Relaxed structures: In0.5625Al0.4375As0.375P0.625/In0.5Ga0.5As on InP(001)

Each layer is strained to the substrate's lattice, and an alloy is one quasirandom cell.

Bulk In0.5625Al0.4375As0.375P0.625, strained in its (001) plane (7 Al, 6 As, 9 In and 10 P atoms), relaxed in r2SCAN+rVV10:
32
Lattice="8.3226 0 0 0 8.3226 0 0 0 11.2749" pbc="T T T"
Al 4.116 4.181 0.703
In 0 8.309 0.729
In 4.144 8.31 0.662
In 0.044 4.183 0.771
P 6.117 4.163 2.023
P 6.218 0.001 2.14
P 2.211 4.269 2.158
As 2.091 8.222 2.287
In 6.195 2.119 3.561
In 2.117 2.168 3.607
Al 2.119 6.152 3.622
In 6.198 6.206 3.563
P 0.094 6.111 4.914
P 8.314 2.198 4.998
P 4.062 6.221 5.027
P 4.161 2.091 5.11
Al 4.169 4.171 6.321
Al 8.319 4.173 6.32
In 0.069 8.3 6.304
Al 4.118 8.306 6.281
P 6.234 4.175 7.522
As 6.134 8.315 7.638
As 2.096 4.159 7.716
As 2.22 0.002 7.843
In 6.163 2.166 9.098
Al 2.163 6.199 9.141
In 6.162 6.162 9.097
Al 2.161 2.124 9.153
As 0.084 6.231 10.444
As 0.091 2.098 10.477
P 4.061 2.208 10.598
P 4.07 6.118 10.571

A superlattice of the two layers (9 Al, 31 As, 12 Ga, 27 In and 17 P atoms), relaxed in r2SCAN:
96
Lattice="8.3226 0 0 0 8.3226 0 0 0 34.4689" pbc="T T T"
In 0.008 4.209 0.733
In 4.192 8.286 0.706
In 8.29 8.281 0.712
Al 4.173 4.205 0.754
P 6.143 4.17 2.088
P 2.195 4.297 2.116
P 6.242 8.32 2.203
As 2.079 8.202 2.255
In 6.212 2.117 3.599
In 2.112 2.171 3.567
Al 2.113 6.154 3.621
In 6.215 6.209 3.613
P 0.112 6.11 4.942
P 0.017 2.2 5.01
P 4.053 6.222 5.033
P 4.144 2.093 5.099
Al 0.008 4.171 6.332
Al 4.163 4.169 6.32
In 0.081 8.303 6.317
Al 4.111 8.309 6.279
P 6.234 4.173 7.518
As 6.133 8.316 7.631
As 2.102 4.158 7.724
As 2.227 0.002 7.852
In 6.164 2.166 9.095
Al 2.166 6.198 9.14
In 6.162 6.161 9.094
Al 2.164 2.125 9.151
As 0.089 6.229 10.442
As 0.096 2.098 10.47
P 4.059 2.208 10.591
P 4.067 6.116 10.569
In 4.136 8.313 11.926
In 0.054 4.179 12.042
Al 4.109 4.177 11.971
In 0.007 8.311 11.996
P 6.115 4.159 13.266
P 6.216 0.005 13.387
P 2.216 4.253 13.449
As 2.093 8.23 13.564
In 6.188 2.122 14.803
In 6.192 6.203 14.79
In 2.124 2.157 14.921
Al 2.122 6.157 14.886
P 0.073 6.121 16.138
P 8.278 2.194 16.262
P 4.081 6.225 16.268
P 4.199 2.083 16.394
Ga 8.301 4.197 17.548
Ga 4.169 4.191 17.588
Ga 4.161 8.28 17.585
In 8.312 8.284 17.56
As 2.067 4.162 18.887
As 2.179 -0.001 18.999
As 6.241 4.26 18.952
As 6.134 8.214 19.046
In 2.117 2.122 20.506
In 6.206 2.11 20.476
In 2.108 6.202 20.504
Ga 6.2 6.201 20.464
As 8.199 6.24 21.882
As 8.315 2.072 22.004
As 4.274 6.138 21.997
As 4.171 2.187 22.118
Ga 4.207 4.201 23.514
In 8.281 4.197 23.507
In 4.2 8.287 23.517
In 8.273 8.277 23.516
As 2.186 4.268 24.914
As 6.139 4.165 25.036
As 2.076 8.213 25.03
As 6.236 0.004 25.151
In 2.112 2.113 26.427
Ga 6.203 2.119 26.45
Ga 2.118 6.204 26.421
Ga 6.209 6.213 26.437
As 0.001 6.143 27.736
As 8.216 2.186 27.841
As 4.165 6.241 27.843
As 4.262 2.078 27.946
Ga 4.19 4.192 29.245
Ga 8.283 4.2 29.232
Ga 4.202 8.288 29.264
In 8.284 8.292 29.256
As 2.075 4.165 30.529
As 2.188 0.006 30.642
As 6.236 4.263 30.652
As 6.135 8.222 30.778
In 2.121 2.124 32.161
In 6.203 2.125 32.193
In 2.112 6.209 32.154
Ga 6.197 6.197 32.174
As 8.222 6.237 33.557
As 0.015 2.089 33.687
As 4.251 6.121 33.681
As 4.146 2.205 33.809
